Relaxed crystal structures

YOCl (P4/nmm), relaxed in PBE:
{"group": "P4/nmm", "origin": 2, "cell": {"a": 3.908, "c": 6.774}, "sites": [["Y", "2c", 0.25, 0.25, 0.1649], ["O", "2a", 0.75, 0.25, 0], ["Cl", "2c", 0.25, 0.25, 0.6301]]}
